Relaxed structures from a DFT study of the reaction GaCH3(g) → GaCH3* (adsorption of a growth species) on clean GaP(001)-2×4 with mixed dimers

They can include metastable forms and reference structures, such as a clean host or a free molecule. Learned potentials proposed many of the starting structures, and made any amorphous part.

A slab (CGa51H27P50), relaxed in r2SCAN+rVV10 with the first 56 atoms held:
129
Lattice="15.3776 0 0 0 15.3776 0 0 0 25" pbc="T T F"
H 0.835 0 6
H 3.01 0 6
H 6.854 0 6
H 8.524 0 6
H 10.698 0 6
H 14.543 0 6
H 3.01 3.844 6
H 4.679 3.844 6
H 6.854 3.844 6
H 10.698 3.844 6
H 12.368 3.844 6
H 14.543 3.844 6
H 0.835 7.689 6
H 3.01 7.689 6
H 6.854 7.689 6
H 8.524 7.689 6
H 10.698 7.689 6
H 14.543 7.689 6
H 3.01 11.533 6
H 4.679 11.533 6
H 6.854 11.533 6
H 10.698 11.533 6
H 12.368 11.533 6
H 14.543 11.533 6
P 1.922 0 6.929
P 5.767 0 6.929
P 9.611 0 6.929
P 13.455 0 6.929
P 1.922 3.844 6.929
P 5.767 3.844 6.929
P 9.611 3.844 6.929
P 13.455 3.844 6.929
P 1.922 7.689 6.929
P 5.767 7.689 6.929
P 9.611 7.689 6.929
P 13.455 7.689 6.929
P 1.922 11.533 6.929
P 5.767 11.533 6.929
P 9.611 11.533 6.929
P 13.455 11.533 6.929
Ga 1.922 1.922 8.288
Ga 5.767 1.922 8.288
Ga 9.611 1.922 8.288
Ga 13.455 1.922 8.288
Ga 1.922 5.767 8.288
Ga 5.767 5.767 8.288
Ga 9.611 5.767 8.288
Ga 13.455 5.767 8.288
Ga 1.922 9.611 8.288
Ga 5.767 9.611 8.288
Ga 9.611 9.611 8.288
Ga 13.455 9.611 8.288
Ga 1.922 13.455 8.288
Ga 5.767 13.455 8.288
Ga 9.611 13.455 8.288
Ga 13.455 13.455 8.288
P 3.85 1.912 9.617
P 11.561 1.91 9.617
P 7.705 1.974 9.623
P 7.705 5.729 9.604
P 3.85 5.774 9.626
P 11.562 5.776 9.626
P 3.848 9.597 9.618
P 11.563 9.594 9.619
P 7.706 9.659 9.629
P 7.705 13.408 9.602
P 3.849 13.463 9.624
P 11.562 13.467 9.625
P 0.021 1.958 9.73
P 0.021 5.736 9.741
P 0.021 9.641 9.73
P 0.021 13.426 9.738
Ga 3.903 0.005 10.949
Ga 7.735 7.681 10.906
Ga 7.734 15.369 10.882
Ga 11.657 0.007 10.954
Ga 3.908 3.835 10.99
Ga 11.534 3.835 10.984
Ga 7.765 3.869 11.018
Ga 3.904 7.69 10.956
Ga 11.656 7.69 10.961
Ga 3.912 11.524 10.983
Ga 11.528 11.524 10.977
Ga 7.765 11.551 11.026
Ga 0.042 0.009 11.12
Ga 0.043 7.695 11.127
Ga 0.081 3.841 11.199
Ga 0.082 11.528 11.186
P 5.828 7.643 12.234
P 9.684 7.645 12.194
P 5.835 15.335 12.222
P 9.677 15.337 12.183
P 5.856 3.873 12.359
P 9.631 3.874 12.394
P 5.851 11.568 12.363
P 9.635 11.569 12.398
P 2.058 0.037 12.506
P 13.396 3.821 12.526
P 2.056 7.704 12.514
P 13.401 11.51 12.517
P 13.457 0.037 12.553
P 2.089 3.823 12.577
P 13.459 7.703 12.559
P 2.083 11.511 12.569
Ga 3.152 5.788 13.434
Ga 12.35 5.776 13.431
Ga 3.117 13.491 13.401
Ga 12.384 13.479 13.399
Ga 3.252 1.902 13.533
Ga 12.246 1.912 13.533
Ga 3.217 9.578 13.504
Ga 12.284 9.589 13.505
Ga 9.562 1.839 13.605
Ga 5.932 1.855 13.61
Ga 5.85 9.547 13.603
Ga 9.648 9.529 13.599
Ga 5.692 5.821 13.782
Ga 9.812 5.842 13.774
Ga 5.625 13.506 13.797
Ga 9.875 13.527 13.789
Ga 7.748 14.485 14.714
Ga 7.753 6.524 15.021
P 7.751 9.071 14.976
P 7.75 1.446 15.106
Ga 7.737 7.702 17.094
C 7.687 8.781 18.73
H 6.796 9.41 18.706
H 8.562 9.434 18.745
H 7.675 8.165 19.628

A slab (CGa51H27P50), relaxed in r2SCAN+rVV10 with the first 56 atoms held:
129
Lattice="15.3776 0 0 0 15.3776 0 0 0 25" pbc="T T F"
H 0.835 0 6
H 3.01 0 6
H 6.854 0 6
H 8.524 0 6
H 10.698 0 6
H 14.543 0 6
H 3.01 3.844 6
H 4.679 3.844 6
H 6.854 3.844 6
H 10.698 3.844 6
H 12.368 3.844 6
H 14.543 3.844 6
H 0.835 7.689 6
H 3.01 7.689 6
H 6.854 7.689 6
H 8.524 7.689 6
H 10.698 7.689 6
H 14.543 7.689 6
H 3.01 11.533 6
H 4.679 11.533 6
H 6.854 11.533 6
H 10.698 11.533 6
H 12.368 11.533 6
H 14.543 11.533 6
P 1.922 0 6.929
P 5.767 0 6.929
P 9.611 0 6.929
P 13.455 0 6.929
P 1.922 3.844 6.929
P 5.767 3.844 6.929
P 9.611 3.844 6.929
P 13.455 3.844 6.929
P 1.922 7.689 6.929
P 5.767 7.689 6.929
P 9.611 7.689 6.929
P 13.455 7.689 6.929
P 1.922 11.533 6.929
P 5.767 11.533 6.929
P 9.611 11.533 6.929
P 13.455 11.533 6.929
Ga 1.922 1.922 8.288
Ga 5.767 1.922 8.288
Ga 9.611 1.922 8.288
Ga 13.455 1.922 8.288
Ga 1.922 5.767 8.288
Ga 5.767 5.767 8.288
Ga 9.611 5.767 8.288
Ga 13.455 5.767 8.288
Ga 1.922 9.611 8.288
Ga 5.767 9.611 8.288
Ga 9.611 9.611 8.288
Ga 13.455 9.611 8.288
Ga 1.922 13.455 8.288
Ga 5.767 13.455 8.288
Ga 9.611 13.455 8.288
Ga 13.455 13.455 8.288
P 3.843 1.877 9.602
P 11.556 1.936 9.624
P 7.708 1.982 9.631
P 7.704 5.725 9.603
P 3.854 5.774 9.639
P 11.558 5.789 9.629
P 3.856 9.584 9.624
P 11.564 9.611 9.614
P 7.701 9.652 9.637
P 3.855 13.43 9.634
P 7.703 13.41 9.602
P 11.565 13.493 9.617
P 0.015 1.944 9.714
P 0.018 5.737 9.733
P 0.022 9.654 9.719
P 0.024 13.424 9.738
Ga 7.742 7.665 10.915
Ga 3.902 15.354 10.946
Ga 7.736 15.371 10.884
Ga 11.656 0.03 10.954
Ga 3.871 3.798 10.952
Ga 7.766 3.878 11.034
Ga 11.499 3.861 11.007
Ga 3.935 7.696 10.986
Ga 11.649 7.709 10.956
Ga 3.929 11.487 11.015
Ga 7.771 11.553 11.026
Ga 11.55 11.553 10.957
Ga 0.038 0.004 11.117
Ga 0.047 7.711 11.101
Ga 0.038 3.823 11.164
Ga 0.107 11.531 11.193
P 9.685 7.692 12.199
P 5.833 15.298 12.222
P 9.678 15.375 12.185
P 5.812 3.805 12.312
P 5.861 7.596 12.303
P 5.88 11.511 12.406
P 9.662 11.621 12.361
P 2.056 0.013 12.502
P 2.026 3.755 12.526
P 13.389 3.824 12.515
P 9.606 3.95 12.458
P 2.039 7.748 12.491
P 13.477 7.732 12.532
P 13.416 11.531 12.505
P 13.456 0.051 12.551
P 2.102 11.475 12.587
Ga 2.965 5.757 13.29
Ga 12.388 5.804 13.391
Ga 3.114 13.463 13.395
Ga 12.39 13.491 13.399
Ga 3.236 1.872 13.528
Ga 12.241 1.922 13.537
Ga 12.298 9.614 13.48
Ga 5.918 1.817 13.602
Ga 9.546 1.875 13.61
Ga 3.303 9.561 13.618
Ga 9.674 9.607 13.584
Ga 5.4 5.69 13.698
Ga 6.119 9.486 13.661
Ga 9.883 5.952 13.833
Ga 5.622 13.475 13.81
Ga 9.879 13.556 13.78
Ga 7.741 14.474 14.722
P 7.732 1.449 15.107
P 7.955 9.407 15.195
Ga 6.954 6.065 15.548
Ga 8.948 7.276 15.868
H 11.087 8.242 16.836
C 10.308 7.596 17.245
H 10.757 6.653 17.557
H 9.86 8.09 18.106
